Relaxed structures: F-43m AgI(111)B on P-3m1 PtS2(0001)

4 cells of AgI(111)B on 7 of PtS2(0001), with [01-1] along [5-4-10]; the film is strained by +2.2% and +2.2% in the plane and −2.6% along its normal. The learned potential PET-MAD placed the film on the substrate, for up to three pairs of terminations. DFT then relaxed up to 6 Å on each side of the interface, with the rest of the substrate held and the rest of the film rigid, and the same atoms of each slab alone.

The interface (24 Ag, 24 I, 35 Pt and 70 S atoms), relaxed in r2SCAN+rVV10:
153
Lattice="-1.7781 9.2391 0 -7.1123 -6.1594 0 0 0 57.6" pbc="T T F"
S -7.116 -2.06 6.555
S -3.56 -2.06 6.555
S -5.338 1.02 6.555
S -1.782 1.02 6.555
S -7.116 4.1 6.555
S -3.56 4.1 6.555
S -1.782 7.179 6.555
Pt -5.338 -3.087 7.791
Pt -7.116 -0.008 7.791
Pt -3.56 -0.008 7.791
Pt -5.338 3.072 7.791
Pt -1.782 3.072 7.791
Pt -3.56 6.152 7.791
Pt -1.782 9.232 7.791
S -7.116 -4.111 9.004
S -5.338 -1.031 9.004
S -1.782 -1.031 9.004
S -7.116 2.048 9.004
S -3.56 2.048 9.004
S -5.338 5.128 9.004
S -1.782 5.128 9.004
S -7.112 -2.053 11.638
S -3.556 -2.053 11.638
S -5.334 1.027 11.638
S -1.778 1.027 11.638
S -7.112 4.106 11.638
S -3.556 4.106 11.638
S -1.778 7.186 11.638
Pt -5.334 -3.08 12.863
Pt -7.112 0 12.863
Pt -3.556 0 12.863
Pt 0 0 12.863
Pt -5.334 3.08 12.863
Pt -1.778 3.08 12.863
Pt -3.556 6.159 12.863
S -7.112 -4.106 14.088
S -5.334 -1.027 14.088
S -1.778 -1.027 14.088
S -7.112 2.053 14.088
S -3.556 2.053 14.088
S -5.334 5.133 14.088
S -1.778 5.133 14.088
S -7.112 -2.053 16.731
S -3.556 -2.053 16.731
S -5.334 1.027 16.731
S -1.778 1.027 16.731
S -7.112 4.106 16.731
S -3.556 4.106 16.731
S -1.778 7.186 16.731
Pt -5.334 -3.08 17.956
Pt -7.112 0 17.956
Pt -3.556 0 17.956
Pt 0 0 17.956
Pt -5.334 3.08 17.956
Pt -1.778 3.08 17.956
Pt -3.556 6.159 17.956
S -7.112 -4.106 19.181
S -5.334 -1.027 19.181
S -1.778 -1.027 19.181
S -7.112 2.053 19.181
S -3.556 2.053 19.181
S -5.334 5.133 19.181
S -1.778 5.133 19.181
S -7.112 -2.053 21.825
S -3.556 -2.053 21.825
S -5.334 1.027 21.825
S -1.778 1.027 21.825
S -7.112 4.106 21.825
S -3.556 4.106 21.825
S -1.778 7.186 21.825
Pt -5.334 -3.08 23.05
Pt -7.112 0 23.05
Pt -3.556 0 23.05
Pt 0 0 23.05
Pt -5.334 3.08 23.05
Pt -1.778 3.08 23.05
Pt -3.556 6.159 23.05
S -7.112 -4.106 24.275
S -5.334 -1.027 24.275
S -1.778 -1.027 24.275
S -7.112 2.053 24.275
S -3.556 2.053 24.275
S -5.334 5.133 24.275
S -1.778 5.133 24.275
S -7.1 -2.062 26.927
S -3.546 -2.071 26.924
S -5.348 1.025 26.927
S -1.762 1.027 26.919
S -7.111 4.1 26.933
S -3.564 4.104 26.924
S -1.764 7.189 26.936
Pt -5.327 -3.086 28.149
Pt -3.551 -0.005 28.118
Pt -5.334 3.075 28.15
Pt -1.776 3.066 28.136
Pt -3.559 6.16 28.149
Pt -7.098 -0.002 28.158
Pt -8.885 3.077 28.154
S -7.119 -4.1 29.389
S -5.308 -1.035 29.372
S -1.786 -1.014 29.371
S -7.11 2.042 29.399
S -3.559 2.04 29.364
S -5.318 5.133 29.388
S -1.777 5.114 29.376
Ag -1.795 4.69 31.876
I -6.976 4.229 32.541
I -6.349 -0.326 32.777
I -3.421 6.993 32.796
I -2.524 2.178 32.914
Ag -6.947 -3.003 33.511
Ag -4.307 4.324 33.496
Ag -3.678 -0.487 33.579
Ag -8.032 1.947 33.66
I -7.052 -3.186 36.365
I -3.507 -0.121 36.381
I -7.95 1.439 36.426
I -4.393 4.499 36.359
Ag -4.392 -2.676 37.196
Ag -0.836 0.403 37.196
Ag -5.281 1.943 37.196
Ag -1.725 5.023 37.196
I -4.392 -2.676 40.032
I -0.836 0.404 40.032
I -5.281 1.943 40.032
I -1.725 5.023 40.032
Ag -6.17 -0.623 40.857
Ag -2.614 2.457 40.857
Ag -7.059 3.996 40.857
Ag -3.503 7.076 40.857
I -6.17 -0.623 43.693
I -2.614 2.457 43.693
I -7.059 3.997 43.693
I -3.503 7.076 43.693
Ag -7.059 -3.189 44.519
Ag -3.503 -0.11 44.519
Ag -7.948 1.43 44.519
Ag -4.392 4.51 44.519
I -7.059 -3.189 47.354
I -3.503 -0.11 47.354
I -7.948 1.43 47.354
I -4.392 4.51 47.354
Ag -4.304 -2.749 48.367
Ag -0.757 0.34 48.433
Ag -5.233 1.872 48.372
Ag -1.653 4.95 48.382
Ag -2.274 -1.45 50.355
Ag -6.907 0.189 50.364
Ag -5.968 -4.727 50.51
I -5.088 -1.974 50.985
I -1.594 1.209 50.991
I -5.755 2.663 51.019
I -2.429 5.612 50.995

The strained slab of F-43m AgI(111)B alone (24 Ag and 24 I atoms), relaxed in r2SCAN+rVV10:
48
Lattice="-1.7781 9.2391 0 -7.1123 -6.1594 0 0 0 32" pbc="T T F"
I -7.139 3.951 6.738
I -6.291 -0.694 6.978
I -2.715 2.392 6.984
I -3.568 7.015 6.994
Ag -7.108 -3.361 7.737
Ag -7.987 1.491 7.741
Ag -4.585 4.43 7.726
Ag -3.629 -0.203 7.837
Ag -1.809 4.962 8.371
I -7.06 -3.201 10.63
I -7.947 1.43 10.635
I -4.399 4.501 10.63
I -3.507 -0.118 10.685
Ag -4.394 -2.685 11.439
Ag -0.838 0.395 11.439
Ag -5.283 1.935 11.439
Ag -1.727 5.014 11.439
I -4.394 -2.685 14.275
I -0.838 0.395 14.275
I -5.283 1.935 14.275
I -1.727 5.014 14.275
Ag -6.172 -0.632 15.1
Ag -2.616 2.448 15.1
Ag -7.061 3.988 15.1
Ag -3.505 7.067 15.1
I -6.172 -0.632 17.936
I -2.616 2.448 17.936
I -7.061 3.988 17.936
I -3.505 7.068 17.936
Ag -7.061 -3.198 18.762
Ag -3.505 -0.118 18.762
Ag -7.95 1.421 18.762
Ag -4.394 4.501 18.762
I -7.061 -3.198 21.598
I -3.505 -0.118 21.598
I -7.95 1.422 21.598
I -4.394 4.501 21.598
Ag -4.306 -2.758 22.611
Ag -5.235 1.863 22.615
Ag -1.656 4.942 22.625
Ag -0.76 0.331 22.677
Ag -2.276 -1.459 24.598
Ag -6.91 0.18 24.607
Ag -5.971 -4.735 24.753
I -5.09 -1.983 25.228
I -1.596 1.201 25.234
I -2.432 5.604 25.238
I -5.758 2.655 25.262

The interface (24 Ag, 24 I, 35 Pt and 70 S atoms), relaxed in r2SCAN+rVV10:
153
Lattice="-1.7781 9.2391 0 -7.1123 -6.1594 0 0 0 61.44" pbc="T T F"
S -7.116 -2.06 6.787
S -3.56 -2.06 6.787
S -5.338 1.02 6.787
S -1.782 1.02 6.787
S -7.116 4.1 6.787
S -3.56 4.1 6.787
S -1.782 7.179 6.787
Pt -5.338 -3.087 8.024
Pt -7.116 -0.008 8.024
Pt -3.56 -0.008 8.024
Pt -5.338 3.072 8.024
Pt -1.782 3.072 8.024
Pt -3.56 6.152 8.024
Pt -1.782 9.232 8.024
S -7.116 -4.111 9.237
S -5.338 -1.031 9.237
S -1.782 -1.031 9.237
S -7.116 2.048 9.237
S -3.56 2.048 9.237
S -5.338 5.128 9.237
S -1.782 5.128 9.237
S -7.112 -2.053 11.87
S -3.556 -2.053 11.87
S -5.334 1.027 11.87
S -1.778 1.027 11.87
S -7.112 4.106 11.87
S -3.556 4.106 11.87
S -1.778 7.186 11.87
Pt -5.334 -3.08 13.096
Pt -7.112 0 13.096
Pt -3.556 0 13.096
Pt 0 0 13.096
Pt -5.334 3.08 13.096
Pt -1.778 3.08 13.096
Pt -3.556 6.159 13.096
S -7.112 -4.106 14.321
S -5.334 -1.027 14.321
S -1.778 -1.027 14.321
S -7.112 2.053 14.321
S -3.556 2.053 14.321
S -5.334 5.133 14.321
S -1.778 5.133 14.321
S -7.112 -2.053 16.964
S -3.556 -2.053 16.964
S -5.334 1.027 16.964
S -1.778 1.027 16.964
S -7.112 4.106 16.964
S -3.556 4.106 16.964
S -1.778 7.186 16.964
Pt -5.334 -3.08 18.189
Pt -7.112 0 18.189
Pt -3.556 0 18.189
Pt 0 0 18.189
Pt -5.334 3.08 18.189
Pt -1.778 3.08 18.189
Pt -3.556 6.159 18.189
S -7.112 -4.106 19.414
S -5.334 -1.027 19.414
S -1.778 -1.027 19.414
S -7.112 2.053 19.414
S -3.556 2.053 19.414
S -5.334 5.133 19.414
S -1.778 5.133 19.414
S -7.112 -2.053 22.057
S -3.556 -2.053 22.057
S -5.334 1.027 22.057
S -1.778 1.027 22.057
S -7.112 4.106 22.057
S -3.556 4.106 22.057
S -1.778 7.186 22.057
Pt -5.334 -3.08 23.282
Pt -7.112 0 23.282
Pt -3.556 0 23.282
Pt 0 0 23.282
Pt -5.334 3.08 23.282
Pt -1.778 3.08 23.282
Pt -3.556 6.159 23.282
S -7.112 -4.106 24.508
S -5.334 -1.027 24.508
S -1.778 -1.027 24.508
S -7.112 2.053 24.508
S -3.556 2.053 24.508
S -5.334 5.133 24.508
S -1.778 5.133 24.508
S -7.114 4.108 27.149
S -7.101 -2.069 27.158
S -3.544 -2.049 27.167
S -5.332 1.024 27.158
S -1.791 1.018 27.152
S -3.55 4.099 27.156
S -1.782 7.175 27.153
Pt -5.333 -3.08 28.38
Pt -7.111 -0.01 28.367
Pt -3.556 -0.003 28.387
Pt -5.337 3.069 28.37
Pt -1.775 3.071 28.372
Pt -3.544 6.155 28.382
Pt -1.781 9.234 28.36
S -7.098 -4.111 29.599
S -5.339 -1.029 29.625
S -1.776 -1.03 29.614
S -7.131 2.044 29.587
S -3.565 2.065 29.614
S -5.315 5.118 29.623
S -1.767 5.112 29.61
Ag -4.542 4.586 32.076
I -1.608 1.382 32.721
I -5.952 2.387 32.904
I -2.763 6.463 32.964
Ag -2.032 3.95 33.66
Ag -8.5 2.918 33.876
Ag -3.726 1.753 34.493
I -5.24 5.059 36.134
I -0.845 3.702 36.328
I -1.695 8.411 36.586
I -4.337 0.343 36.755
Ag -6.026 -4.355 37.22
Ag -2.473 -1.853 37.22
Ag -7.143 0.095 37.188
Ag -3.527 3.07 37.162
I -6.105 -4.559 40.059
I -2.549 -1.479 40.059
I -6.994 0.061 40.059
I -3.438 3.141 40.059
Ag -5.216 -1.992 40.884
Ag -1.66 1.087 40.884
Ag -6.106 2.627 40.884
Ag -2.549 5.707 40.884
I -5.216 -1.992 43.72
I -1.66 1.088 43.72
I -6.105 2.628 43.72
I -2.549 5.707 43.72
Ag -4.327 0.574 44.546
Ag -0.771 3.654 44.546
Ag -5.216 5.194 44.546
Ag -1.66 8.274 44.546
I -4.327 0.574 47.381
I -0.771 3.654 47.381
I -5.216 5.194 47.381
I -1.66 8.274 47.381
Ag -6.106 -4.559 48.207
Ag -2.549 -1.479 48.207
Ag -6.995 0.061 48.207
Ag -3.438 3.141 48.207
Ag -5.67 3.575 50.348
Ag -2.323 6.415 50.359
Ag -1.067 1.455 50.559
I -5.705 -3.618 50.917
I -6.739 0.989 50.927
I -2.443 -0.862 50.983
I -2.941 3.749 50.995
Ag -5.485 -0.687 52.607
I -4.521 -2.008 54.628

The strained slab of F-43m AgI(111)B alone (24 Ag and 24 I atoms), relaxed in r2SCAN+rVV10:
48
Lattice="-1.7781 9.2391 0 -7.1123 -6.1594 0 0 0 35.84" pbc="T T F"
I -1.93 0.699 6.9
I -6.41 2.968 6.921
I -2.193 5.673 6.882
Ag -4.303 1.6 8.017
Ag -4.426 4.562 8.029
Ag -1.801 3.18 8.059
Ag -1.753 8.214 8.075
I -4.461 0.606 10.689
I -0.734 3.559 10.672
I -5.155 5.238 10.704
I -1.714 8.271 10.874
Ag -6 -4.592 11.522
Ag -2.66 -1.376 11.528
Ag -7.115 -0.02 11.525
Ag -3.41 3.123 11.522
I -6.098 -4.583 14.388
I -2.542 -1.503 14.388
I -6.987 0.037 14.388
I -3.431 3.116 14.388
Ag -5.209 -2.017 15.214
Ag -1.653 1.063 15.214
Ag -6.098 2.603 15.214
Ag -2.542 5.683 15.214
I -5.209 -2.016 18.049
I -1.653 1.063 18.049
I -6.098 2.603 18.049
I -2.542 5.683 18.049
Ag -4.32 0.55 18.875
Ag -0.764 3.63 18.875
Ag -5.209 5.169 18.875
Ag -1.653 8.249 18.875
I -4.32 0.55 21.711
I -0.764 3.63 21.711
I -5.209 5.17 21.711
I -1.653 8.249 21.711
Ag -6.098 -4.583 22.536
Ag -2.542 -1.503 22.536
Ag -6.987 0.037 22.536
Ag -3.431 3.116 22.536
Ag -5.663 3.551 24.677
Ag -2.316 6.391 24.688
Ag -1.06 1.431 24.889
I -5.697 -3.642 25.247
I -2.436 -0.887 25.312
I -6.732 0.964 25.256
I -2.933 3.725 25.325
Ag -5.478 -0.711 26.937
I -4.514 -2.032 28.958
